Relaxed point defects in ScHf3N4 (Pm-3m)

Each is one defect in a periodic cell, named by the atoms that it adds and removes. Nearby atoms may have rearranged, and its site needn't be the most stable one. Unless it was free, the lattice is the bulk crystal's, which may come from another functional.

One N vacancy (Hf27N35Sc9), relaxed in r2SCAN:
71
Lattice="0 -4.5135 -9.0269 -9.0269 0 4.5135 -4.5135 9.0269 0" pbc="T T T"
Hf -4.535 -2.259 -6.76
N -2.259 -2.254 -6.769
Hf -6.776 -0.008 -6.759
N -4.512 0.007 -6.771
Hf -2.246 -0.022 -6.768
N -6.775 2.261 -6.766
Hf -4.506 2.268 -6.765
N -9.016 4.509 -6.768
Hf -6.755 4.53 -6.774
N -4.532 4.492 -6.768
N -9.049 -2.259 -4.532
Hf -6.775 -2.257 -4.514
N -4.491 -2.259 -4.532
Hf -2.257 -2.257 -4.513
Sc -9.015 -0.016 -4.493
N -6.773 0.018 -4.535
Sc -4.53 -0.02 -4.502
N -2.254 0.011 -4.509
Hf -6.766 2.242 -4.497
Hf -11.282 2.267 -4.492
N -9.022 2.259 -4.525
N -4.513 2.257 -4.513
Sc -13.52 4.525 -4.497
N -11.282 4.495 -4.536
Sc -9.045 4.531 -4.495
N -6.773 4.502 -4.518
Sc -4.497 4.533 -4.525
N -4.536 6.772 -4.495
Hf -9.027 -2.262 -2.256
Hf -4.513 -2.252 -2.257
N -9.045 0.023 -2.255
Hf -6.771 0 -2.262
N -4.495 0.022 -2.259
Hf -2.271 -0.017 -2.253
Hf -4.521 2.246 -2.262
N -11.283 2.254 -2.259
Hf -9.027 2.257 -2.257
N -6.771 2.259 -2.254
N -2.252 2.252 -2.261
Hf -11.283 4.513 -2.252
N -9.008 4.491 -2.259
Hf -6.78 4.535 -2.259
N -4.515 4.507 -2.256
N -6.768 6.768 -2.258
Hf -4.492 6.772 -2.267
Sc -9.009 -0.018 -0.018
N -6.772 0.018 0.023
Sc -4.533 -0.012 -0.016
N -2.257 0 0
Hf -6.772 2.246 -0.022
Hf -11.288 2.271 -0.017
N -9.032 2.254 0.011
N -4.507 2.257 0.001
Hf -2.246 2.251 0.008
N -11.281 4.495 0.022
Sc -9.039 4.53 -0.02
N -6.77 4.512 0.007
Sc -4.513 4.513 0
Hf -11.278 6.771 0
N -9.005 6.773 0.018
Hf -6.781 6.776 -0.008
N -4.52 6.77 -0.001
Hf -11.278 4.521 2.246
Hf -9.044 6.766 2.242
N -9.038 0.005 2.254
Hf -6.77 0 2.257
Hf -9.01 2.261 2.271
N -6.768 2.256 2.254
N -9.027 4.513 2.257
N -11.286 6.771 2.259
N -11.284 4.515 4.507
